Relaxed crystal structures

Ge3SiO8 (P3221), relaxed in r2SCANh:
{"group": "P3_221", "cell": {"a": 9.948, "c": 5.587}, "sites": [["Ge", "3a", 0.2699, 0, "2/3"], ["Ge", "6c", 0.2276, 0.7302, 0.0141], ["Si", "3a", 0.777, 0, "2/3"], ["O", "6c", 0.0535, 0.7105, 0.1101], ["O", "6c", 0.0592, 0.1994, 0.0956], ["O", "6c", 0.1469, 0.4478, 0.4353], ["O", "6c", 0.1953, 0.55, 0.922]]}

Rb3Nb(O2)4 (I-42m), relaxed in r2SCANh:
{"group": "I-42m", "cell": {"a": 7.088, "c": 7.967}, "sites": [["Rb", "2a", 0, 0, 0], ["Rb", "4d", 0, 0.5, 0.25], ["Nb", "2b", 0, 0, 0.5], ["O", "8i", 0.1354, 0.1354, 0.3162], ["O", "8i", 0.204, 0.204, 0.4795]]}

Rb3Nb(O2)4 (I-42m), relaxed in r2SCAN:
{"group": "I-42m", "cell": {"a": 7.1, "c": 7.967}, "sites": [["Rb", "2a", 0, 0, 0], ["Rb", "4d", 0, 0.5, 0.25], ["Nb", "2b", 0, 0, 0.5], ["O", "8i", 0.1353, 0.1353, 0.315], ["O", "8i", 0.2045, 0.2045, 0.4795]]}

Hf3SnO8 (P2), relaxed in r2SCANh:
{"group": "P2", "cell": {"a": 4.875, "b": 5.713, "c": 5.208, "beta": 90.53}, "sites": [["Hf", "1a", 0, 0, 0], ["Hf", "1b", 0, 0.6423, 0.5], ["Hf", "1c", 0.5, 0.4994, 0], ["Sn", "1d", 0.5, 0.1472, 0.5], ["O", "2e", 0.2206, 0.7113, 0.8302], ["O", "2e", 0.2312, 0.9241, 0.3294], ["O", "2e", 0.2732, 0.4221, 0.3254], ["O", "2e", 0.2756, 0.2101, 0.8244]]}

Hf3SnO8 (P1), relaxed in r2SCANh:
{"group": "P1", "cell": {"a": 5.126, "b": 5.08, "c": 5.383, "alpha": 89.64, "beta": 97.17, "gamma": 88.41}, "sites": [["Sn", "1a", 0.276, 0.04, 0.208], ["Hf", "1a", 0.7487, 0.5513, 0.3107], ["Hf", "1a", 0.7441, 0.987, 0.8035], ["Hf", "1a", 0.2888, 0.4857, 0.7303], ["O", "1a", 0.0992, 0.3271, 0.3879], ["O", "1a", 0.957, 0.8166, 0.1372], ["O", "1a", 0.9638, 0.7225, 0.6361], ["O", "1a", 0.0794, 0.2116, 0.883], ["O", "1a", 0.4751, 0.8051, 0.4823], ["O", "1a", 0.5654, 0.2593, 0.0746], ["O", "1a", 0.6005, 0.3069, 0.5874], ["O", "1a", 0.4744, 0.758, 0.9841]]}

LiTa3O8 (C2/c), relaxed in r2SCANh:
{"group": "C2/c", "cell": {"a": 9.412, "b": 11.533, "c": 5.035, "beta": 90.95}, "sites": [["Li", "4e", 0, 0.1569, 0.25], ["Ta", "4e", 0, 0.6693, 0.25], ["Ta", "8f", 0.2408, 0.0868, 0.7464], ["O", "8f", 0.1168, 0.197, 0.6051], ["O", "8f", 0.1164, 0.3218, 0.0754], ["O", "8f", 0.1326, 0.4367, 0.5819], ["O", "8f", 0.1463, 0.049, 0.0637]]}

Ti3GeO8 (C222), relaxed in r2SCANh:
{"group": "C222", "cell": {"a": 5.279, "b": 9.535, "c": 5.279}, "sites": [["Ti", "2a", 0, 0, 0], ["Ti", "4k", 0.25, 0.25, 0.7497], ["Ge", "2c", 0.5, 0, 0.5], ["O", "4g", 0, 0.2046, 0], ["O", "4h", 0, 0.3011, 0.5], ["O", "8l", 0.2472, 0.4592, 0.7455]]}

Ti3GeO8 (Cmmm), relaxed in r2SCANh:
{"group": "Cmmm", "cell": {"a": 6.405, "b": 6.417, "c": 5.863}, "sites": [["Ge", "2a", 0, 0, 0], ["Ti", "2d", 0, 0, 0.5], ["Ti", "4l", 0, 0.5, 0.2477], ["O", "4g", 0.2992, 0, 0], ["O", "4h", 0.3052, 0, 0.5], ["O", "8n", 0, 0.1927, 0.2424]]}

Ti3GeO8 (Amm2), relaxed in r2SCANh:
{"group": "Amm2", "cell": {"a": 5.868, "b": 6.395, "c": 6.431}, "sites": [["Ge", "2a", 0, 0, 0], ["Ti", "2b", 0.5, 0, 0.0197], ["Ti", "4c", 0.2478, 0, 0.5123], ["O", "4d", 0, 0.2993, 0.0013], ["O", "4e", 0.5, 0.3051, 0.0011], ["O", "4c", 0.2414, 0, 0.1934], ["O", "4c", 0.2423, 0, 0.8085]]}
